Relaxed structures: amorphous Hf58Y33Si9 oxynitride with 22% N

A learned potential made each cell by melting and quenching, and DFT then relaxed it at 0 K.

A cell of the glass, with its volume free (Hf22N14O49Si4Y12), relaxed in r2SCAN+rVV10:
101
Lattice="10.9314 0 0 0 10.9314 0 0 0 10.9314" pbc="T T T"
Hf 4.264 3.49 0.246
Y 6.696 6.275 0.196
Hf 9.668 7.644 0.204
Si 10.034 10.476 0.243
N 2.768 1.94 0.384
O 0.173 3.362 0.467
O 6.12 8.634 0.954
O 10.41 0.926 1.063
O 1.803 10.556 1.138
Hf 0.979 5.154 1.156
O 4.711 5.517 1.42
O 8.42 6.767 1.429
N 10.109 9.22 1.417
N 2.452 6.929 1.539
Hf 3.791 0.548 1.669
Hf 1.118 2.066 1.904
O 4.825 2.594 2.027
O 5.817 0.233 2.124
O 8.24 2.257 2.137
Si 3.769 6.409 2.468
Y 1.506 8.928 2.593
N 1.693 3.887 2.751
O 3.695 9.838 2.764
O 10.293 5.194 2.864
Hf 5.805 9.231 2.925
Y 9.352 10.922 3.041
Hf 6.49 1.874 3.178
O 2.555 1.331 3.304
O 4.751 7.407 3.312
O 10.696 1.893 3.528
Y 8.986 7.354 3.525
N 7.76 9.241 3.503
Y 3.727 3.388 3.827
Y 9.091 3.625 3.807
O 3.172 5.645 3.824
O 0.298 7.305 3.761
O 6.646 3.833 3.903
O 0.031 9.958 4.07
Hf 1.003 5.395 4.258
O 8.007 1.049 4.63
N 5.078 1.633 4.697
O 2.394 8.83 4.67
O 5.383 9.542 4.894
Y 3.51 10.718 5.042
O 7.932 6.083 5.144
Hf 0.909 2.041 5.2
O 10.903 4.05 5.306
Hf 3.558 7.234 5.319
Hf 0.501 8.561 5.496
Y 7.371 9.751 5.641
O 2.544 3.278 5.701
O 9.372 8.222 5.716
Hf 6.497 4.646 5.816
N 1.658 6.597 5.943
O 8.36 3.536 6
O 1.544 0.329 6.08
N 4.673 5.596 6.131
Si 5.342 1.622 6.357
Hf 8.399 1.631 6.637
N 10.434 1.751 6.596
O 6.602 0.652 6.918
O 4.181 8.244 6.902
O 4.109 0.751 6.984
Hf 8.432 6.856 6.975
N 5.521 3.156 7.104
Hf 3.409 4.227 7.298
O 0.677 9.01 7.426
Y 10.205 3.854 7.542
O 7.109 8.388 7.452
O 9.023 10.628 7.472
Hf 0.291 0.178 7.801
N 6.979 5.561 7.753
O 10.04 6.063 7.757
Hf 5.263 6.939 7.868
O 1.355 4.264 8.129
Y 1.177 6.779 8.163
O 3.367 5.994 8.422
O 8.281 2.617 8.515
O 2.119 0.333 8.894
O 3.449 2.9 8.867
Hf 6.636 3.794 8.961
Hf 8.048 9.753 8.992
Y 4.382 0.859 9.095
O 10.841 1.968 9.166
O 6.15 10.134 9.502
O 8.301 7.915 9.732
Hf 1.604 2.917 9.753
O 2.237 7.939 9.798
N 10.747 9.887 9.761
O 5.179 4.946 9.943
N 5.132 7.583 9.857
O 5.673 2.337 10.166
Hf 1.837 9.824 10.214
Hf 3.44 6.445 10.493
Si 5.364 9.107 10.53
O 8.53 0.057 10.602
O 7.808 4.362 10.551
O 0.091 6.33 10.675
Y 8.999 2.429 10.842
N 2.478 4.629 10.774
O 4.057 10.129 10.792

A cell of the glass, with its volume free (Hf21N13O48Si3Y13), relaxed in r2SCAN+rVV10:
98
Lattice="10.9508 0 0 0 10.9508 0 0 0 10.9508" pbc="T T T"
N 3.443 3.296 0.042
O 5.835 6.892 0.046
Hf 4.86 5.014 0.179
Si 3.633 1.625 0.262
O 6.317 3.686 0.347
O 8.633 5.407 0.507
O 9.204 2.615 0.637
O 9.027 7.964 0.565
Hf 1.792 4.814 0.732
N 7.941 10.891 0.7
O 5.002 1.068 0.937
Si 9.286 0.991 0.989
O 2.254 9.16 1.092
O 2.389 1.118 1.234
N 3.339 6.018 1.315
N 0.304 6.081 1.294
Y 4.359 8.326 1.252
Hf 7.506 6.907 1.409
Hf 0.966 10.559 1.56
O 6.535 8.69 2.006
Y 6.011 2.611 2.319
Y 9.708 4.253 2.28
O 5.955 5.483 2.376
N 1.071 3.781 2.524
N 9.578 0.614 2.619
Y 1.491 7.514 2.585
O 0.168 9.171 2.74
Hf 7.562 10.262 2.809
Hf 2.283 2.268 2.979
O 4.024 3.413 3.105
N 8.43 6.308 3.132
Hf 4.145 5.818 3.349
O 6.477 0.812 3.431
O 7.747 3.436 3.45
N 3.744 7.765 3.468
O 1.295 0.476 3.557
O 8.848 9.137 4.07
Hf 7.124 5.163 4.224
Hf 10.339 10.556 4.193
O 0.289 6.542 4.266
O 3.645 1.297 4.401
O 10.073 3.802 4.536
Hf 9.414 7.237 4.627
O 2.877 5.065 4.727
Hf 0.875 4.618 4.755
O 1.666 2.669 5.04
O 5.463 6.071 5.043
O 6.454 9.682 5.024
Hf 3.721 3.243 5.416
O 5.703 3.474 5.429
Y 5.39 0.519 5.476
Y 4.953 8.206 5.497
O 0.746 9.843 5.63
Hf 2.158 0.462 5.655
O 9.384 0.539 5.655
Y 8.78 2.596 5.748
N 8.334 5.762 5.807
O 3.573 10.055 5.975
O 9.661 8.105 6.621
O 7.101 1.279 6.652
O 0.866 5.207 6.75
O 3.348 1.717 6.911
Y 7.772 9.966 7.03
O 3.45 4.324 7.126
O 6.939 7.893 7.091
Y 5.666 5.006 7.252
Hf 0.241 9.166 7.532
O 7.558 3.614 7.586
Hf 8.531 6.614 7.586
O 4.487 7.362 7.604
O 1.356 0.054 7.819
O 5.587 10.466 7.781
Si 6.811 2.21 7.942
O 9.986 2.5 7.893
O 1.96 8.367 8.018
Y 2.593 6.281 8.077
O 5.344 2.761 8.304
Hf 0.164 4.248 8.307
Y 3.505 10.062 8.316
O 9.756 10.466 8.344
Hf 3.396 3.019 8.773
O 6.928 5.981 8.797
Hf 0.017 1.097 8.917
N 9.539 5.322 8.9
O 1.379 2.605 8.976
Hf 5.964 7.84 9.011
O 4.282 5.122 9.234
O 7.45 1.606 9.291
O 10.464 8.168 9.335
N 7.449 9.212 9.313
O 3.618 0.981 9.697
N 1.248 5.322 9.697
Y 8.057 3.858 9.965
O 4.655 9.143 10.059
Y 6.153 0.01 10.157
Hf 9.126 9.558 10.283
Hf 10.289 6.477 10.521
N 10.607 0.299 10.916

A cell of the glass, with its volume free (Hf22N14O47Si3Y12), relaxed in r2SCAN+rVV10:
98
Lattice="10.8047 0 0 0 10.8047 0 0 0 10.8047" pbc="T T T"
Y 8.72 7.238 0.06
O 4.369 1.88 0.256
O 10.243 10.014 0.31
O 6.101 3.934 0.721
O 4.114 7.455 0.762
O 1.15 3.904 0.875
N 6.573 9.291 0.939
Hf 8.305 10.418 0.909
Hf 1.194 10.742 1.008
O 3.652 4.715 1.082
Hf 1.601 5.816 1.133
Hf 5.46 5.906 1.095
Y 5.071 0.131 1.463
O 8.661 3.558 1.476
O 10.469 6.392 1.468
N 1.862 8.734 1.461
Hf 2.965 2.777 1.555
O 7.432 6.349 1.635
O 8.836 8.645 2.097
O 2.876 0.629 2.292
Hf 6.979 2.861 2.278
O 0.021 0.891 2.387
N 7.439 0.841 2.46
Hf 3.42 7.86 2.75
Hf 6.818 8.158 2.765
O 4.798 2.476 2.866
Y 9.009 5.35 2.94
O 1.984 6.359 3.045
N 5.179 6.74 3.01
Y 0.139 8.223 2.959
O 4.579 9.521 3.055
N 2.301 3.218 3.495
O 7.494 3.885 3.849
Hf 0.414 2.095 3.901
O 10.241 3.905 4.106
Si 3.838 2.896 4.188
O 7.67 6.726 4.261
O 2.217 8.812 4.26
Hf 3.24 10.607 4.258
Hf 8.058 0.258 4.429
O 10.329 6.769 4.516
N 7.012 9.262 4.491
O 9.868 9.467 4.498
O 4.591 4.035 5.029
Y 1.228 5.225 5.001
N 1.433 0.549 5.072
Y 5.553 5.953 5.11
N 9.69 1.491 5.264
N 3.788 1.645 5.385
O 6.975 1.605 5.46
Hf 8.753 7.884 5.484
Hf 8.507 3.273 5.577
O 3.392 6.416 5.831
O 4.186 9.706 5.882
O 1.336 3.078 6.005
Hf 10.551 10.483 6.1
Si 2.242 1.66 6.16
O 6.977 4.436 6.322
Hf 6.14 9.379 6.35
Y 2.578 8.283 6.494
N 8.382 9.872 6.604
Y 5.511 2.773 6.727
O 9.895 4.229 6.738
O 6.227 7.483 6.816
O 1.154 6.073 7.131
O 8.864 6.731 7.124
O 0.527 8.954 7.145
Hf 10.7 2.432 7.553
N 1.823 1.297 7.731
O 8.568 2.234 7.661
O 10.166 0.39 8.136
O 4.83 4.703 8.086
O 6.14 10.397 8.116
Y 6.941 5.647 8.163
Y 3.009 5.74 8.234
Hf 10.251 5.757 8.172
Hf 8.037 0.316 8.282
O 4.553 1.88 8.484
O 3.648 7.902 8.503
O 6.731 3.469 8.99
Hf 10.582 9.392 9.103
N 10.802 3.611 9.204
Hf 3.015 0.787 9.354
O 10.437 7.424 9.401
O 2.736 3.799 9.488
O 8.7 5.415 9.53
O 8.348 9.308 9.568
Y 5.851 8.785 9.677
N 1.628 9.983 9.709
Hf 4.923 3.394 9.778
Si 1.328 3.23 10.141
Y 8.568 3.265 10.12
O 1.985 6.471 10.125
O 6.262 6.661 10.067
O 8.027 1.069 10.284
Hf 2.74 8.399 10.336
O 4.159 10.053 10.357
N 1.762 1.703 10.77

A cell of the glass, with its volume free (Hf22N14O49Si4Y12), relaxed in r2SCAN+rVV10:
101
Lattice="11.0482 0 0 0 11.0482 0 0 0 11.0482" pbc="T T T"
Hf 8.563 9.197 0.397
O 7.785 0.162 0.538
O 4.369 6.951 0.525
Hf 3.215 8.674 0.474
O 5.276 0.999 0.62
O 9.637 7.349 0.557
O 10.365 10.149 0.576
O 2.581 10.627 0.561
Y 4.453 4.625 0.656
O 9.418 3.928 0.904
Hf 8.428 5.67 1.043
Y 0.448 3.39 1.34
O 1.427 8.223 1.32
O 4.908 9.36 1.586
Hf 3.201 1.182 1.736
N 6.461 5.439 1.746
O 1.116 5.592 1.677
Hf 5.929 7.564 1.893
Hf 0.834 10.127 1.904
Hf 6.287 10.898 1.998
N 7.519 8.861 2.136
N 1.095 1.191 2.227
O 3.801 3.125 2.315
O 4.609 0.524 3.043
O 7.224 1.783 3.001
O 9.02 5.517 3.052
O 2.496 9.941 3.275
Y 6.952 4.023 3.525
O 10.954 9.102 3.466
N 11.012 3.557 3.716
Hf 1.418 5.807 3.658
O 5.154 7.717 3.807
N 9.428 0.374 3.982
Hf 0.111 1.471 4.048
Si 3.606 3.236 3.952
Y 8.818 9.177 3.981
N 3.135 4.829 4.124
O 6.874 10.521 4.056
Si 7.823 0.879 4.26
Si 9.822 4.719 4.254
Y 4.518 9.87 4.407
N 2.466 7.27 4.537
O 2.575 2.147 4.553
O 5.106 3.049 4.618
Hf 1.517 9.015 4.794
O 6.203 5.613 4.987
Hf 4.196 6.284 5.043
N 8.578 4.099 5.24
N 10.972 5.686 5.161
O 0.91 0.023 5.38
N 7.503 1.373 5.837
O 10.525 1.982 6.083
O 2.967 9.645 6.087
O 4.954 0.261 6.176
O 8.786 9.471 6.158
Hf 5.674 2.12 6.302
Hf 0.459 3.757 6.288
Y 2.744 0.905 6.49
Hf 7.431 5.335 6.479
O 0.388 8.501 6.514
Hf 10.374 10.601 6.616
O 4.153 5.146 6.826
O 8.821 6.736 6.922
Hf 8.745 2.542 7.133
Hf 10.829 6.648 7.098
O 1.828 2.797 7.267
N 6.861 3.546 7.31
O 1.596 5.605 7.481
Y 7.223 10.419 7.484
N 10.158 4.208 7.71
O 9.099 0.575 7.751
O 3.648 7.379 7.873
O 4.399 2.415 7.955
Si 3.148 5.819 7.966
O 6.403 8.534 8.062
Y 2.14 9.141 8.221
O 0.214 10.346 8.347
O 6.348 5.987 8.38
O 2.589 0.195 8.471
Hf 5.358 4.141 8.605
O 6.264 0.701 9.011
Y 8.338 7.357 8.996
O 10.622 7.097 9.054
Hf 5.272 7.596 9.297
N 8.602 2.343 9.409
Y 1.967 3.291 9.353
N 3.621 5.068 9.432
O 8.581 9.554 9.464
Y 10.108 0.449 9.781
Y 4.158 0.571 9.757
Hf 9.793 3.938 9.764
O 4.186 9.288 9.781
O 2.013 7.801 10.018
O 8.459 5.418 10.082
O 0.148 2.341 10.309
O 5.869 3.472 10.427
O 0.616 4.844 10.377
Hf 7.026 1.735 10.478
O 6.862 7.745 10.771
O 3.026 2.369 11.022
Hf 0.545 6.82 10.961

A cell of the glass, with its volume free (Hf21N13O48Si3Y13), relaxed in r2SCAN+rVV10:
98
Lattice="10.8075 0 0 0 10.8075 0 0 0 10.8075" pbc="T T T"
O 8.537 1.417 0.046
Hf 3.151 3.422 0.023
O 6.137 7.401 0.083
O 6.895 4.515 0.433
Hf 7.005 0.087 0.582
Si 4.859 8.251 0.638
O 3.561 1.678 0.949
O 0.159 1.314 1.026
O 9.783 4.199 1.124
O 4.315 4.723 1.131
O 0.326 8.952 1.317
N 5.282 9.733 1.317
Hf 7.837 7.679 1.501
N 8.481 9.664 1.608
O 2.403 10.431 1.631
O 1.899 3.516 1.663
N 1.25 6.492 1.726
O 3.881 7.432 1.678
O 6.451 1.293 2.06
Y 8.974 2.15 2.192
Hf 2.082 8.494 2.265
Hf 1.688 1.547 2.376
Hf 2.841 5.438 2.44
Y 6.158 4.646 2.466
Hf 10.446 5.428 2.763
N 6.636 6.829 2.942
N 9.324 7.142 2.854
Hf 4.931 0.231 3.093
Hf 9.937 9.113 3.147
O 8.003 3.763 3.179
O 0.06 2.456 3.573
O 3.587 9.342 3.602
O 1.393 5.019 3.837
N 3.152 1.275 3.89
Hf 5.058 7.816 3.873
O 1.069 8.347 3.948
O 0.325 10.732 3.891
N 3.725 6.273 4.131
O 6.062 9.681 4.084
O 8.372 1.051 4.239
O 5.203 3.757 4.239
O 8.578 9.03 4.695
O 5.796 1.196 4.806
O 9.909 5.493 4.82
Hf 8.1 6.884 4.807
Y 7.325 3.004 5.103
Y 2.262 10.224 5.21
Hf 10.156 1.078 5.279
Hf 4.118 2.363 5.332
Y 0.804 3.665 5.354
Y 1.728 6.771 5.387
Hf 7.293 10.565 5.393
O 6.089 7.369 5.518
O 7.408 5.086 5.679
Y 5.161 5.369 5.938
O 1.107 1.59 6.124
O 9.477 2.906 6.102
O 3.028 3.918 6.185
O 3.198 8.425 6.218
O 0.255 7.793 6.511
O 9.101 0.13 6.666
O 5.672 3.196 6.738
O 8.593 7.136 6.799
O 0.893 5.158 6.99
N 3.64 1.101 7.061
Y 9.289 5.064 7.109
O 1.121 10.062 7.215
N 6.702 0.626 7.367
Si 0.65 8.612 7.796
N 4.138 6.072 7.905
Hf 3.863 8.032 8.022
Hf 1.772 1.066 8.05
Hf 5.122 1.892 8.143
Hf 2.472 4.681 8.1
O 5.861 8.83 8.152
Hf 8.602 1.183 8.425
O 1.872 7.81 8.607
Si 6.397 10.305 8.638
Y 8.1 7.868 8.69
O 7.393 5.7 8.799
O 10.541 1.037 8.926
O 8.724 3.201 8.915
O 10.355 8.602 9.037
N 1.938 2.877 9.127
O 10.415 5.13 9.345
O 4.63 3.464 9.386
N 7.924 10.126 9.416
O 2.127 10.673 9.605
N 5.438 0.431 9.737
Y 5.414 5.451 9.839
O 2.463 5.329 10.063
Y 10.749 2.888 10.203
O 3.896 8.601 10.157
Hf 8.534 4.888 10.259
Y 0.664 6.789 10.337
O 8.907 6.884 10.746
Y 10.179 10.301 10.696
Hf 3.649 10.699 10.806

A cell of the glass, with its volume free (Hf23N14O49Si3Y12), relaxed in r2SCAN+rVV10:
101
Lattice="11.0027 0 0 0 11.0027 0 0 0 11.0027" pbc="T T T"
N 9.384 0.621 0.029
Hf 6.956 7.49 0.242
Y 1.631 8.886 0.312
O 10.81 5.869 0.36
O 3.751 9.436 0.363
O 8.106 9.089 0.63
O 4.767 3.649 0.74
Y 1.392 4.345 0.936
O 10.737 2.888 0.98
Hf 6.789 4.422 0.999
O 2.334 2.169 1.332
Hf 4.361 1.692 1.421
Hf 8.98 2.194 1.412
N 7.99 6.175 1.431
O 0.745 10.759 1.363
O 5.539 10.947 1.371
Hf 4.164 6.02 1.468
O 5.564 7.761 1.8
O 2.95 7.643 2.074
Y 9.598 10.022 2.071
Hf 9.865 6.176 2.258
Hf 4.413 9.438 2.385
O 7.922 3.605 2.48
O 10.558 8 2.555
O 5.71 5.189 2.676
O 3.388 0.219 2.792
Hf 1.514 0.86 2.813
O 0.331 4.946 2.937
N 2.914 4.991 2.883
O 5.399 2.465 3.072
N 8.657 0.996 3.25
Y 6.921 7.062 3.594
O 8.367 9.115 3.588
O 0.483 2.358 3.724
Hf 4.506 4.068 3.879
Hf 7.314 2.345 4.032
Hf 2.748 6.854 4.031
O 5.771 9.363 3.956
N 0.464 10.606 4.134
N 9.04 6.163 4.209
O 3.377 8.879 4.23
Hf 1.235 4.074 4.474
O 2.975 2.733 4.732
N 4.671 6.52 4.793
Y 9.928 8.208 4.782
O 1.139 7.632 5.033
Y 10.136 1.301 5.083
Hf 7.306 10.188 5.057
N 8.683 3.35 5.251
Hf 1.829 9.743 5.295
Si 9.211 4.969 5.391
O 5.632 4.019 5.541
N 6.641 1.187 5.598
O 2.509 5.332 5.593
N 7.302 8.078 5.732
Hf 4.967 8.381 5.741
O 10.84 4.857 5.842
O 9.242 10.299 5.986
Si 2.639 1.957 6.195
N 2.927 0.289 6.266
O 1.077 2.49 6.401
O 5.853 9.976 6.616
Hf 4.485 5.335 6.684
O 8.377 5.534 6.791
O 3.185 8.458 6.793
Hf 5.186 0.805 7.049
N 0.629 9.441 7.033
Y 7.226 3.49 7.097
Y 1.511 6.93 7.21
O 3.725 2.555 7.288
O 5.425 7.043 7.424
Si 10.019 9.838 7.404
Hf 7.552 7.259 7.511
Y 0.131 3.776 8.015
O 3.057 5.555 8.101
O 5.522 4.527 8.234
N 9.16 8.537 8.15
Hf 2.432 9.921 8.208
O 6.381 1.865 8.32
O 9.171 2.9 8.303
O 9.816 0.112 8.438
O 0.013 5.924 8.447
O 4.29 10.612 8.572
O 2.265 8.109 9.226
Y 4.188 6.993 9.401
Hf 8.102 1.643 9.489
Y 3.954 3.452 9.496
O 1.523 3.17 9.646
O 8.038 6.651 9.619
O 7.159 10.78 9.623
Hf 10.002 6.865 9.827
O 5.795 8.486 9.846
O 1.593 10.623 9.8
Hf 8.939 9.862 9.964
Hf 5.258 10.456 10.343
O 4.398 1.396 10.448
O 10.531 8.633 10.614
Y 0.652 1.317 10.655
O 2.984 5.634 10.912
O 5.61 5.922 10.919
N 7.66 2.899 10.954
